Relaxed surfaces of Hf2N (Pnnm)

Miller indices refer to the conventional cell with roughly a = 5.2 Å, b = 5.5 Å, c = 3.2 Å. A slab's termination, or an adsorbate's site, needn't be the most stable one. Unless it was free, the lattice is the bulk crystal's, which may come from another functional.

A (120) slab (40 Hf and 20 N atoms), relaxed in r2SCAN:
60
Lattice="3.2291 0 0 0 23.4671 0 0 0 27.1286" pbc="T T F"
N 1.615 0.884 8.338
N 0 20.923 8.481
Hf 1.615 22.315 8.486
Hf 0 5.153 8.581
Hf 1.615 10.841 8.642
Hf 0 16.669 8.628
N 0 9.407 8.653
Hf 0 2.025 8.771
Hf 1.615 19.35 8.929
Hf 1.615 7.844 9.003
Hf 0 13.531 9.038
N 1.615 5.751 9.861
N 1.615 17.317 9.902
N 0 2.071 10.933
Hf 1.615 3.695 10.863
Hf 0 21.212 10.902
Hf 0 9.586 11.032
Hf 1.615 15.307 10.974
Hf 1.615 0.491 11.215
N 0 13.768 11.231
Hf 0 6.337 11.335
Hf 0 17.987 11.341
Hf 1.615 12.255 11.465
N 1.615 21.915 12.253
N 1.615 10.212 12.448
Hf 0 2.334 13.242
Hf 1.615 19.871 13.293
Hf 1.615 8.15 13.365
Hf 0 14.089 13.465
N 0 6.598 13.564
N 0 18.331 13.564
Hf 0 22.573 13.663
Hf 1.615 5.046 13.764
Hf 1.615 16.792 13.835
Hf 0 10.861 13.887
N 1.615 2.984 14.681
N 1.615 14.748 14.876
Hf 1.615 0.94 15.663
Hf 0 6.858 15.794
Hf 0 18.675 15.787
Hf 1.615 12.704 15.914
N 0 22.894 15.898
Hf 0 3.61 16.096
N 0 11.124 16.196
Hf 0 15.451 16.227
Hf 1.615 21.355 16.155
Hf 1.615 9.501 16.266
N 1.615 19.346 17.226
N 1.615 7.444 17.268
Hf 1.615 5.351 18.126
Hf 0 23.132 18.091
Hf 1.615 17.312 18.199
Hf 0 11.17 18.358
Hf 1.615 2.355 18.486
N 0 3.788 18.475
Hf 0 8.043 18.548
Hf 0 19.993 18.5
Hf 1.615 14.347 18.643
N 0 15.739 18.648
N 1.615 12.312 18.791

A (120) slab (20 Hf and 10 N atoms), relaxed in r2SCAN with the first 10 atoms held:
30
Lattice="3.2291 0 0 0 11.7335 0 0 0 26.2153" pbc="T T F"
N 1.615 10.173 11.438
Hf 0 2.419 12.443
Hf 1.615 8.112 12.351
N 0 6.598 12.651
Hf 0 10.777 12.859
Hf 1.615 5.084 12.95
N 1.615 3.022 13.864
Hf 1.615 0.961 14.777
Hf 0 7.001 14.869
N 0 11.18 15.077
Hf 1.615 10.744 7.645
Hf 0 5.014 7.684
N 0 9.308 7.675
Hf 0 1.752 8.057
Hf 1.615 7.722 8.06
N 1.615 5.626 8.968
Hf 1.615 3.565 9.956
Hf 0 9.533 10.028
N 0 2.016 10.234
Hf 0 6.239 10.423
Hf 1.615 0.495 10.483
Hf 0 3.675 15.26
Hf 1.615 9.602 15.288
N 1.615 7.584 16.316
Hf 1.615 5.536 17.214
Hf 0 11.313 17.336
Hf 0 8.202 17.603
Hf 1.615 2.576 17.671
N 0 3.971 17.659
N 1.615 0.581 18.024

A (110) slab (16 Hf and 8 N atoms), relaxed in r2SCAN:
24
Lattice="3.2291 0 0 0 7.551 0 0 0 29.3863" pbc="T T F"
Hf 0 7.238 7.66
Hf 1.615 2.026 8.876
N 0 3.554 8.969
N 1.615 7.338 9.075
Hf 1.615 5.043 9.169
Hf 0 7.4 10.605
Hf 0 3.229 11.273
Hf 1.615 5.581 12.63
N 1.615 3.345 12.79
N 0 7.114 12.822
Hf 1.615 1.1 13.013
Hf 0 3.444 14.338
Hf 0 6.808 15.048
Hf 1.615 1.601 16.374
N 0 3.138 16.564
N 1.615 6.907 16.596
Hf 1.615 4.671 16.756
Hf 0 7.023 18.113
Hf 0 2.853 18.781
Hf 1.615 5.209 20.217
N 1.615 2.914 20.312
N 0 6.698 20.418
Hf 1.615 0.676 20.511
Hf 0 3.014 21.726

A (111) slab (40 Hf and 20 N atoms), relaxed in r2SCAN:
60
Lattice="6.1085 0 0 -2.6944 12.271 0 0 0 27.2615" pbc="T T F"
N 6.045 0.049 7.99
Hf 4.189 0.487 8.617
N 3.134 2.435 8.556
Hf 4.962 3.629 8.642
N -1.295 8.56 8.606
Hf 0.556 9.679 8.622
Hf -0.202 6.652 8.686
Hf 1.237 1.313 8.932
Hf 3.633 10.483 8.915
Hf 1.934 4.321 8.95
Hf 2.897 7.447 8.981
N 1.743 11.038 9.945
N 0.021 4.886 9.959
Hf 3.25 2.442 10.972
Hf 4.243 5.456 11.028
Hf -1.14 8.543 10.981
Hf -0.17 11.564 11.002
N 1.324 1.187 11.137
N 3.044 7.36 11.173
Hf 0.193 3.143 11.321
Hf 1.918 9.298 11.328
Hf 1.174 6.193 11.384
Hf 5.555 0.055 11.454
N 4.401 3.69 12.419
N 0.005 9.816 12.421
Hf 1.533 1.205 13.413
Hf 3.228 7.325 13.408
Hf 2.522 4.226 13.487
Hf -1.882 10.339 13.485
N 5.749 0.006 13.631
N 1.347 6.142 13.631
Hf 4.577 1.944 13.777
Hf 0.173 8.057 13.774
Hf 1.162 11.079 13.848
Hf -0.534 4.958 13.853
N 2.689 2.467 14.841
N -1.706 8.594 14.843
Hf 3.248 12.229 15.808
Hf 0.777 2.986 15.934
Hf 1.521 6.091 15.877
Hf 2.501 9.14 15.941
N -0.349 4.924 16.089
N 1.371 11.096 16.125
Hf 4.56 6.828 16.234
Hf 2.864 0.72 16.259
Hf 3.835 3.741 16.281
Hf -0.555 9.842 16.29
N 0.952 1.246 17.316
N 2.674 7.397 17.302
Hf 5.17 1.801 18.347
Hf -0.202 4.836 18.28
Hf 0.761 7.962 18.311
Hf 1.458 10.971 18.329
Hf 2.138 2.605 18.64
Hf 2.896 5.632 18.575
Hf 3.841 8.655 18.619
Hf -1.494 11.796 18.644
N 3.989 3.724 18.655
N -0.439 9.848 18.705
N 2.758 12.234 19.272

A (101) slab (20 Hf and 10 N atoms), relaxed in r2SCAN:
30
Lattice="5.4892 0 0 0 6.1085 0 0 0 27.4386" pbc="T T F"
Hf 3.755 2.819 7.721
Hf 4.479 5.873 7.721
N 0.023 1.637 8.202
N 2.721 4.691 8.202
Hf 1.825 0.534 8.941
Hf 0.919 3.588 8.941
Hf 4.528 1.486 10.298
Hf 3.706 4.54 10.298
N 2.724 0.353 10.983
N 0.021 3.407 10.983
Hf 1.794 2.245 11.697
Hf 0.951 5.299 11.697
Hf 3.704 0.182 12.996
Hf 4.53 3.236 12.996
N 2.745 2.067 13.719
N 0 5.121 13.719
Hf 0.959 0.898 14.443
Hf 1.785 3.952 14.443
Hf 3.696 1.889 15.742
Hf 4.538 4.943 15.742
N 5.468 0.727 16.456
N 2.765 3.781 16.456
Hf 0.962 2.648 17.14
Hf 1.783 5.702 17.14
Hf 4.57 0.545 18.497
Hf 3.664 3.6 18.497
N 5.466 2.497 19.237
N 2.768 5.551 19.237
Hf 1.734 1.315 19.717
Hf 1.011 4.369 19.717

A (210) slab (20 Hf and 10 N atoms), relaxed in r2SCAN with the first 10 atoms held:
30
Lattice="3.2291 0 0 0 12.1412 0 0 0 26.217" pbc="T T F"
N 1.615 0.84 11.684
Hf 1.615 3.037 12.189
Hf 0 8.386 12.53
N 0 4.429 12.856
Hf 0 0.472 13.183
Hf 1.615 5.82 13.524
N 1.615 8.018 14.028
Hf 1.615 10.215 14.533
Hf 0 3.423 14.874
N 0 11.607 15.201
Hf 1.615 0.458 7.838
Hf 0 6.163 7.936
N 0 1.931 8.031
Hf 0 9.889 8.375
Hf 1.615 3.46 8.558
N 1.615 5.704 9.246
Hf 1.615 7.87 9.954
Hf 0 1.307 10.238
N 0 9.363 10.498
Hf 0 5.256 10.76
Hf 1.615 10.799 11.018
Hf 0 7.575 15.476
Hf 1.615 0.921 15.697
N 1.615 3.041 16.394
Hf 1.615 5.259 17.044
Hf 0 10.997 17.432
Hf 0 2.564 17.722
N 0 6.745 17.671
Hf 1.615 8.184 17.944
N 1.615 10.173 18.347

A (211) slab (24 Hf and 12 N atoms), relaxed in r2SCAN:
36
Lattice="6.3685 0 0 3.0939 7.6074 0 0 0 25.3017" pbc="T T F"
Hf 2.994 2.029 7.623
N 1.487 0.186 7.824
Hf 6.306 1.653 7.788
N 3.059 4.056 8.072
Hf 3.094 6.198 8.31
Hf 6.249 6.493 8.28
Hf 7.793 3.875 9.438
Hf 4.664 3.805 9.511
N 6.255 2.28 9.817
N 7.842 6.096 9.758
Hf 1.594 0.802 10.12
Hf 4.732 0.682 10.191
Hf 6.18 5.947 11.297
Hf 2.989 5.831 11.447
N 3.101 0.541 11.717
N 4.642 4.349 11.69
Hf 6.287 2.847 11.978
Hf 3.109 2.742 12.098
Hf 1.442 0.373 13.203
Hf 4.632 0.268 13.324
N 1.449 2.574 13.585
N 3.002 6.373 13.612
Hf 4.656 4.891 13.855
Hf 7.833 4.775 14.004
Hf 6.187 2.432 15.111
Hf 2.957 2.312 15.182
N 4.664 0.835 15.485
N 6.171 4.626 15.544
Hf 2.98 6.917 15.79
Hf 6.22 6.847 15.864
Hf 7.764 4.228 17.022
Hf 4.551 4.524 16.991
N 4.585 6.666 17.23
Hf 4.613 1.461 17.514
N 3.063 2.928 17.478
Hf 1.557 1.085 17.679

A (121) slab (24 Hf and 12 N atoms), relaxed in r2SCAN:
36
Lattice="6.1085 0 0 -2.6944 7.7579 0 0 0 26.1579" pbc="T T F"
Hf -0.245 5.768 7.612
Hf 2.94 6.657 8.144
N -1.31 7.728 8.155
N -0.124 3.842 8.312
Hf 3.255 0.993 8.483
Hf 0.21 1.813 8.949
Hf 4.242 4.059 9.506
Hf 1.169 4.631 10.011
N 4.447 1.926 10.121
N 3.036 5.826 10.138
Hf -1.132 7.03 10.374
Hf 1.926 7.61 10.945
Hf 2.532 2.094 11.307
Hf -0.547 2.686 11.967
N 2.701 0.013 12.13
N 1.338 3.868 12.078
Hf 3.223 5.078 12.277
Hf 0.175 5.66 12.848
Hf 0.812 0.181 13.31
Hf 3.873 0.763 13.881
N -1.714 5.827 14.028
N -0.351 1.972 14.08
Hf 1.534 3.155 14.191
Hf 4.564 3.747 14.851
Hf 2.476 5.988 15.213
Hf -0.575 6.569 15.784
N 4.06 0.015 16.02
N 2.648 3.915 16.037
Hf -0.182 1.21 16.147
Hf 2.853 1.782 16.652
Hf 0.777 4.028 17.209
Hf 3.84 4.848 17.675
N 1.111 1.999 17.846
N -0.397 5.871 18.003
Hf 1.461 6.942 18.013
Hf 1.232 0.073 18.546

A (110) slab (12 Hf and 6 N atoms), relaxed in r2SCAN:
18
Lattice="3.2291 0 0 0 7.551 0 0 0 25.6169" pbc="T T F"
Hf 0 7.225 7.654
Hf 1.615 1.997 8.898
N 0 3.524 8.972
Hf 1.615 5.016 9.149
N 1.615 7.308 9.069
Hf 0 7.36 10.594
Hf 0 3.256 11.278
Hf 1.615 5.58 12.648
N 1.615 3.346 12.808
N 0 7.121 12.808
Hf 1.615 1.112 12.968
Hf 0 3.436 14.339
Hf 0 6.882 15.023
Hf 1.615 1.676 16.468
N 1.615 6.934 16.548
N 0 3.167 16.645
Hf 1.615 4.694 16.719
Hf 0 7.018 17.963

A (110) slab with F added as an adsorbate (1 F, 24 Hf and 12 N atoms), relaxed in r2SCAN with the first 20 atoms held:
37
Lattice="6.4583 0 0 0 7.551 0 0 0 25.6169" pbc="T T F"
Hf 0 7.225 6.404
Hf 3.229 7.225 6.404
Hf 1.615 1.997 7.648
Hf 4.844 1.997 7.648
N 0 3.524 7.722
N 3.229 3.524 7.722
N 1.615 7.308 7.819
N 4.844 7.308 7.819
Hf 1.615 5.016 7.899
Hf 4.844 5.016 7.899
Hf 0 7.36 9.344
Hf 3.229 7.36 9.344
Hf 0 3.256 10.028
Hf 3.229 3.256 10.028
Hf 1.615 5.58 11.398
Hf 4.844 5.58 11.398
N 1.615 3.346 11.558
N 4.844 3.346 11.558
N 0 7.121 11.558
N 3.229 7.121 11.558
Hf 1.615 1.101 11.732
Hf 4.843 1.109 11.733
Hf 0.007 3.446 13.089
Hf 3.222 3.445 13.089
Hf 3.236 6.873 13.782
Hf 6.449 6.873 13.782
Hf 1.614 1.688 15.108
Hf 4.842 1.658 15.233
N 4.843 6.922 15.308
N 3.231 3.152 15.385
N 6.455 3.15 15.385
Hf 1.613 4.667 15.399
N 1.614 6.932 15.361
Hf 4.844 4.692 15.48
Hf 0.014 7.01 16.77
Hf 3.213 7.01 16.771
F 1.614 7.214 18.172

A (111) slab (32 Hf and 16 N atoms), relaxed in r2SCAN:
48
Lattice="6.1085 0 0 -2.6944 12.271 0 0 0 24.8092" pbc="T T F"
N 6.039 0.051 7.967
Hf 4.193 0.502 8.618
N 3.13 2.442 8.569
Hf 4.954 3.644 8.642
N -1.294 8.572 8.608
Hf 0.547 9.689 8.618
Hf -0.199 6.661 8.689
Hf 1.228 1.312 8.943
Hf 1.922 4.324 8.941
Hf 3.633 10.5 8.914
Hf 2.9 7.448 8.979
N 1.743 11.042 9.944
N 0.019 4.894 9.955
Hf 3.251 2.451 10.98
Hf 4.24 5.471 11.031
Hf -1.149 8.55 10.986
Hf -0.18 11.567 10.988
N 1.336 1.207 11.154
N 3.045 7.363 11.166
Hf 0.189 3.161 11.32
Hf 1.915 9.3 11.316
Hf 1.179 6.175 11.384
Hf 5.543 0.056 11.454
N 4.395 3.695 12.418
N 0.006 9.814 12.391
Hf 1.553 1.181 13.356
Hf 3.222 7.333 13.426
Hf 2.487 4.208 13.493
Hf -1.896 10.347 13.489
N 1.357 6.145 13.643
N 5.76 0.03 13.655
Hf 4.581 1.941 13.821
Hf -0.558 4.958 13.823
Hf 0.161 8.037 13.778
Hf 1.151 11.057 13.83
N 2.659 2.467 14.866
N -1.726 8.614 14.854
Hf 1.502 6.061 15.83
Hf 0.769 3.008 15.895
Hf 2.48 9.184 15.868
Hf 3.173 12.197 15.867
Hf 4.601 6.847 16.12
Hf 2.903 0.735 16.191
Hf 3.854 3.819 16.191
N -0.413 4.936 16.201
Hf -0.553 9.864 16.167
N 1.271 11.067 16.24
N 1.057 1.186 16.842

A (111) slab with F added as an adsorbate (1 F, 32 Hf and 16 N atoms), relaxed in r2SCAN with the first 25 atoms held:
49
Lattice="6.1085 0 0 -2.6944 12.271 0 0 0 24.8092" pbc="T T F"
N 6.039 0.051 6.717
N 3.13 2.442 7.319
Hf 4.193 0.502 7.368
Hf 4.954 3.644 7.392
Hf -0.199 6.661 7.439
N -1.294 8.572 7.358
Hf 0.547 9.689 7.368
Hf 1.228 1.312 7.693
Hf 1.922 4.324 7.691
Hf 2.9 7.448 7.729
Hf 3.633 10.5 7.664
N 0.019 4.894 8.705
N 1.743 11.042 8.694
Hf 3.251 2.451 9.73
Hf -1.149 8.55 9.736
Hf -0.18 11.567 9.738
Hf 4.24 5.471 9.781
N 1.336 1.207 9.904
N 3.045 7.363 9.916
Hf 0.189 3.161 10.07
Hf 1.179 6.175 10.134
Hf 1.915 9.3 10.066
Hf 5.543 0.056 10.204
N 0.006 9.814 11.141
N 4.395 3.695 11.168
Hf 1.553 1.19 12.101
Hf 2.478 4.199 12.223
Hf 3.25 7.313 12.19
Hf -1.907 10.353 12.242
N 5.753 0.042 12.4
N 1.363 6.144 12.379
Hf 4.579 1.955 12.569
Hf -0.563 4.968 12.567
Hf 0.179 8.056 12.557
Hf 1.143 11.087 12.566
N 2.65 2.477 13.616
N -1.731 8.635 13.615
Hf 2.415 9.188 14.512
Hf 0.756 3.022 14.645
Hf 1.538 6.035 14.551
Hf 3.17 12.213 14.605
Hf 2.892 0.76 14.933
Hf 3.832 3.845 14.93
N -0.416 4.961 14.936
Hf -1.446 6.867 14.941
Hf -0.532 9.899 14.962
N 1.263 11.09 14.988
N 1.042 1.197 15.593
F -1.479 8.534 16.298

A (111) slab with F added as an adsorbate (1 F, 32 Hf and 16 N atoms), relaxed in r2SCAN with the first 25 atoms held:
49
Lattice="6.1085 0 0 -2.6944 12.271 0 0 0 24.8092" pbc="T T F"
N 6.039 0.051 6.717
N 3.13 2.442 7.319
Hf 4.193 0.502 7.368
Hf 4.954 3.644 7.392
Hf -0.199 6.661 7.439
N -1.294 8.572 7.358
Hf 0.547 9.689 7.368
Hf 1.228 1.312 7.693
Hf 1.922 4.324 7.691
Hf 2.9 7.448 7.729
Hf 3.633 10.5 7.664
N 0.019 4.894 8.705
N 1.743 11.042 8.694
Hf 3.251 2.451 9.73
Hf -1.149 8.55 9.736
Hf -0.18 11.567 9.738
Hf 4.24 5.471 9.781
N 1.336 1.207 9.904
N 3.045 7.363 9.916
Hf 0.189 3.161 10.07
Hf 1.179 6.175 10.134
Hf 1.915 9.3 10.066
Hf 5.543 0.056 10.204
N 0.006 9.814 11.141
N 4.395 3.695 11.168
Hf 1.564 1.175 12.103
Hf 2.486 4.201 12.242
Hf 3.231 7.323 12.186
Hf -1.899 10.347 12.231
N 5.765 0.029 12.392
N 1.345 6.147 12.411
Hf 0.167 8.049 12.529
Hf 4.586 1.939 12.564
Hf -0.587 4.976 12.577
Hf 1.143 11.068 12.578
N 2.671 2.459 13.611
N -1.707 8.621 13.607
Hf 0.747 2.98 14.617
Hf 1.506 6.035 14.575
Hf 2.485 9.217 14.59
Hf 3.177 12.187 14.601
N -0.374 4.931 14.909
Hf -1.489 6.89 14.894
Hf -0.56 9.896 14.914
Hf 2.923 0.762 14.963
Hf 3.835 3.811 14.954
N 1.279 11.085 15.006
N 1.063 1.164 15.582
F 3.23 5.609 16.038

A (101) slab (16 Hf and 8 N atoms), relaxed in r2SCAN:
24
Lattice="5.4892 0 0 0 6.1085 0 0 0 24.6976" pbc="T T F"
Hf 3.753 2.813 7.721
Hf 4.481 5.867 7.721
N 0.02 1.632 8.202
N 2.725 4.686 8.202
Hf 1.826 0.532 8.935
Hf 0.918 3.587 8.935
Hf 4.527 1.489 10.303
Hf 3.707 4.544 10.303
N 2.723 0.352 10.98
N 0.022 3.406 10.98
Hf 1.797 2.26 11.691
Hf 0.947 5.314 11.691
Hf 3.692 0.167 13.007
Hf 4.542 3.221 13.007
N 2.766 2.075 13.718
N 5.467 5.129 13.718
Hf 0.962 0.937 14.395
Hf 1.782 3.991 14.395
Hf 3.663 1.894 15.762
Hf 4.571 4.949 15.762
N 5.469 0.794 16.495
N 2.765 3.849 16.495
Hf 1.008 2.668 16.976
Hf 1.737 5.723 16.976

A (101) slab with F added as an adsorbate (1 F, 32 Hf and 16 N atoms), relaxed in r2SCAN with the first 24 atoms held:
49
Lattice="5.4892 6.1085 0 -5.4892 6.1085 0 0 0 24.6976" pbc="T T F"
Hf -1.737 2.813 6.471
Hf -1.008 5.867 6.471
Hf 4.481 5.867 6.471
Hf -1.737 8.921 6.471
N 0.02 1.632 6.952
N -2.765 4.686 6.952
N 2.725 4.686 6.952
N 0.02 7.741 6.952
Hf 0.918 3.587 7.685
Hf -3.663 6.641 7.685
Hf 1.826 6.641 7.685
Hf 0.918 9.695 7.685
Hf -0.962 1.489 9.053
Hf -1.782 4.544 9.053
Hf 3.707 4.544 9.053
Hf -0.962 7.598 9.053
N 0.022 3.406 9.73
N -2.766 6.46 9.73
N 2.723 6.46 9.73
N 0.022 9.514 9.73
Hf 1.797 2.26 10.441
Hf -4.542 5.314 10.441
Hf 0.947 5.314 10.441
Hf 1.797 8.368 10.441
Hf -1.784 6.281 11.747
Hf 3.692 6.279 11.746
Hf -0.96 3.23 11.758
Hf -0.952 9.337 11.752
N -0.024 5.131 12.466
N -2.729 8.192 12.456
N 2.772 8.185 12.473
N -0.026 11.245 12.482
Hf 1.761 3.988 13.165
Hf -4.503 7.039 13.157
Hf 0.975 7.031 13.152
Hf 1.776 10.09 13.155
Hf -0.95 4.959 14.514
Hf -1.798 8.015 14.455
Hf 3.682 8.038 14.526
Hf -0.925 11.065 14.523
N -0.038 0.773 15.159
N 2.755 3.815 15.258
N -2.756 3.868 15.266
N -0.034 6.898 15.254
Hf 1.719 5.702 15.727
Hf 0.995 8.774 15.729
Hf 1.062 2.581 15.807
Hf -3.767 5.723 15.829
F -3.886 7.279 17.319
